Relaxed crystal structures

AcB6 (P6/mmm), relaxed in r2SCAN:
{"group": "P6/mmm", "cell": {"a": 8.574, "c": 4.404}, "sites": [["Ac", "1a", 0, 0, 0], ["Ac", "2d", "1/3", "2/3", 0.5], ["B", "6i", 0.5, 0, 0.2858], ["B", "12p", 0.4508, 0.1202, 0]]}

AcB6 (Im-3m), relaxed in r2SCAN:
{"group": "Im-3m", "cell": {"a": 5.229}, "sites": [["Ac", "2a", 0, 0, 0], ["B", "12d", 0.25, 0, 0.5]]}
